Relaxed point defects in PtAsSb (P213)

Each is one defect in a periodic cell, named by the atoms that it adds and removes. Nearby atoms may have rearranged, and its site needn't be the most stable one. Unless it was free, the lattice is the bulk crystal's, which may come from another functional.

Pt in place of one Sb atom (As36Pt37Sb35, charge +1), relaxed in r2SCAN+rVV10:
108
Lattice="0 -6.2376 -12.4752 -12.4752 0 6.2376 -6.2376 12.4752 0" pbc="T T T"
As -3.875 -3.877 -10.109
Sb -5.492 -0.743 -10.112
As -3.883 2.365 -10.111
Sb -5.479 5.513 -10.103
Pt -3.065 0.058 -9.413
Pt -9.304 6.292 -9.411
Pt -6.182 -3.174 -9.305
Pt -6.177 3.073 -9.299
As -6.993 -5.484 -8.596
Sb -8.604 -2.366 -8.602
Sb -2.355 -2.369 -8.613
As -6.992 0.76 -8.593
Sb -8.604 3.873 -8.606
As -6.992 7.004 -8.591
Sb -10.103 -5.467 -6.973
As -11.703 -2.36 -6.98
As -5.471 -2.355 -7.01
Sb -10.101 0.75 -6.984
Sb -3.864 0.76 -6.987
As -11.721 3.873 -6.994
As -5.481 3.876 -6.991
Sb -10.105 6.991 -6.988
Pt -12.535 -0.051 -6.292
Pt -6.289 -0.054 -6.296
Pt -12.531 6.178 -6.298
Pt -6.305 6.175 -6.29
Pt -3.178 -3.056 -6.188
Pt -15.656 3.181 -6.181
Pt -9.412 3.168 -6.18
Pt -3.172 3.178 -6.177
Pt -9.391 -3.047 -6.142
Sb -13.208 -3.863 -5.47
Sb -6.962 -3.876 -5.499
As -14.843 -0.752 -5.484
As -8.591 -0.754 -5.472
As -2.369 -0.756 -5.482
Sb -13.232 2.372 -5.488
Sb -6.987 2.364 -5.488
As -14.845 5.488 -5.474
As -8.61 5.473 -5.482
Sb -6.989 8.608 -5.49
Sb -5.486 -0.755 -3.876
Sb -11.729 -0.728 -3.876
As -10.129 2.371 -3.868
As -3.878 2.361 -3.867
Sb -11.733 5.494 -3.871
Sb -5.494 5.484 -3.869
As -10.106 8.601 -3.887
As -9.995 -3.764 -3.753
Pt -9.325 0.072 -3.197
Pt -3.066 0.06 -3.175
Pt -15.526 6.324 -3.16
Pt -9.31 6.292 -3.173
Pt -6.183 3.05 -3.061
Pt -12.424 3.061 -3.057
Pt -12.401 9.278 -3.09
Pt -6.187 9.303 -3.065
Pt -12.384 -3.157 -3.045
Pt -8.619 -2.38 -2.379
As -7.013 0.719 -2.362
As -13.242 0.758 -2.351
Sb -14.848 3.879 -2.371
Sb -8.598 3.871 -2.36
As -7.001 6.988 -2.356
Sb -8.606 10.117 -2.362
As -13.229 7.001 -2.341
As -11.71 -2.346 -0.751
Sb -10.11 0.757 -0.754
As -5.478 3.874 -0.757
Sb -3.873 6.998 -0.753
As -11.759 10.11 -0.772
As -5.488 10.12 -0.757
Sb -3.874 0.759 -0.744
As -11.721 3.877 -0.748
Sb -16.356 6.985 -0.734
Sb -10.111 6.992 -0.744
Pt -6.309 -0.063 -0.062
Pt -12.537 -0.049 -0.051
Pt -6.302 6.181 -0.056
Pt -6.296 12.423 -0.051
Pt -12.536 6.178 -0.049
Pt -9.416 3.178 0.062
Pt -3.17 3.183 0.065
Pt -15.671 9.392 0.073
Pt -9.423 9.415 0.056
As -8.617 -0.774 0.734
Sb -6.991 2.365 0.749
Sb -13.227 2.372 0.76
As -14.842 5.472 0.757
As -8.607 5.479 0.76
Sb -13.237 8.603 0.753
Sb -6.995 8.611 0.752
As -8.608 11.719 0.757
Sb -11.73 -0.739 2.368
As -10.115 2.361 2.371
Sb -11.722 5.489 2.372
As -16.35 8.596 2.371
As -10.12 8.604 2.368
Sb -11.729 11.727 2.358
Pt -9.302 0.061 3.066
Pt -15.539 6.294 3.056
Pt -9.3 6.298 3.066
Pt -12.415 3.064 3.185
Pt -12.421 9.302 3.175
As -13.236 0.754 3.888
Sb -14.836 3.873 3.873
As -13.232 6.99 3.882
Sb -14.84 10.118 3.868
